Relaxed structures: In0.75Al0.25As/In0.5Al0.4375Ga0.0625As0.875Sb0.125 on In0.875Al0.125As(001)

Each layer is strained to the substrate's lattice, and an alloy is one quasirandom cell.

Bulk In0.5Al0.4375Ga0.0625As0.875Sb0.125, strained in its (001) plane (7 Al, 14 As, 1 Ga, 8 In and 2 Sb atoms), relaxed in r2SCAN+rVV10:
32
Lattice="8.5334 0 0 0 8.5334 0 0 0 11.6169" pbc="T T T"
In 4.315 0.036 0.697
In 8.506 4.135 0.749
Al 4.304 4.218 0.676
In 8.489 0.129 0.787
As 2.262 4.248 2.088
As 2.155 0.015 2.214
As 6.273 4.137 2.195
As 6.376 0.125 2.318
In 6.363 6.378 3.649
In 2.189 2.173 3.713
Al 6.353 2.154 3.68
In 2.172 6.358 3.683
As 8.408 2.234 5.057
As 4.403 2.125 5.18
As 8.513 6.315 5.16
As 4.288 6.42 5.276
Al 4.391 4.238 6.491
Al 8.383 4.248 6.493
Al 4.306 0.046 6.567
In 8.489 0.035 6.58
Sb 2.129 4.154 7.848
As 2.254 0.125 7.948
As 6.374 4.249 7.968
As 6.271 0.008 8.065
Ga 6.283 6.37 9.336
Al 6.362 2.149 9.388
In 2.266 6.457 9.385
Al 2.168 2.071 9.456
As 8.518 2.11 10.683
As 4.282 2.222 10.798
Sb 8.429 6.417 10.816
As 4.394 6.302 10.922

A superlattice of the two layers (14 Al, 46 As, 1 Ga, 33 In and 2 Sb atoms), relaxed in r2SCAN:
96
Lattice="8.5334 0 0 0 8.5334 0 0 0 35.1752" pbc="T T T"
In 4.28 0.002 0.721
In 8.526 0.018 0.709
Al 4.28 4.266 0.755
In 8.531 4.253 0.773
As 2.144 -0.001 2.228
As 2.255 4.266 2.171
As 6.288 4.276 2.181
As 6.396 8.527 2.242
In 2.201 2.146 3.727
In 6.34 2.149 3.724
In 6.348 6.386 3.746
In 2.2 6.386 3.752
As 0.002 2.143 5.143
As 8.529 6.395 5.189
As 4.272 2.132 5.356
As 4.288 6.404 5.393
Al 4.285 0.02 6.687
In 8.51 0.023 6.681
Al 4.286 4.249 6.679
In 8.511 4.248 6.677
As 2.235 4.265 8.03
As 2.243 0.005 8.053
As 6.283 0.105 8.143
As 6.295 4.166 8.121
In 2.19 2.147 9.568
Al 6.344 2.149 9.562
In 2.195 6.39 9.561
In 6.345 6.392 9.555
As 8.432 2.124 10.904
As 0.001 6.418 10.992
As 4.372 2.231 11.067
As 4.272 6.308 11.155
In 4.285 0.022 12.528
In 8.512 0.027 12.509
In 8.514 4.248 12.458
Al 4.287 4.251 12.505
As 2.225 4.254 13.871
As 6.307 4.268 13.915
As 2.136 0.009 14.021
As 6.395 0.001 14.062
In 2.17 2.182 15.486
In 6.361 2.181 15.511
In 2.169 6.35 15.486
In 6.368 6.354 15.512
As 0.007 2.165 16.961
As 0.002 6.377 16.982
As 4.255 2.239 17.079
As 4.268 6.295 17.094
In 4.259 0.01 18.499
In 8.528 0.016 18.461
Al 4.274 4.255 18.496
In 8.516 4.257 18.523
As 2.243 4.273 19.895
As 6.405 0.094 20.007
As 6.279 4.182 19.953
As 2.116 8.527 20.004
Al 6.371 2.144 21.374
In 6.359 6.399 21.418
In 2.158 2.171 21.464
In 2.167 6.362 21.486
As 8.388 2.229 22.802
As 4.411 2.117 22.877
As 8.501 6.317 22.931
As 4.293 6.423 23.043
Al 4.395 4.222 24.214
Al 8.374 4.241 24.234
In 8.483 0.04 24.327
Al 4.308 0.057 24.294
Sb 2.131 4.144 25.57
As 2.258 0.127 25.669
As 6.369 4.241 25.696
As 6.263 0.01 25.791
Ga 6.281 6.369 27.048
Al 6.362 2.143 27.101
In 2.271 6.455 27.101
Al 2.17 2.062 27.175
As 8.514 2.087 28.385
As 4.29 2.22 28.501
Sb 8.425 6.434 28.524
As 4.402 6.299 28.633
In 4.337 0.039 30.01
In 8.504 4.128 30.027
Al 4.315 4.209 29.988
In 8.464 0.134 30.139
As 2.252 4.235 31.352
As 2.174 0.017 31.499
As 6.295 4.115 31.493
As 6.352 0.13 31.689
In 2.174 6.346 32.926
In 2.203 2.176 32.983
Al 6.35 2.184 33.039
In 6.373 6.335 32.956
As 8.457 2.166 34.349
As 0.016 6.373 34.412
As 4.363 2.251 34.503
As 4.264 6.283 34.518
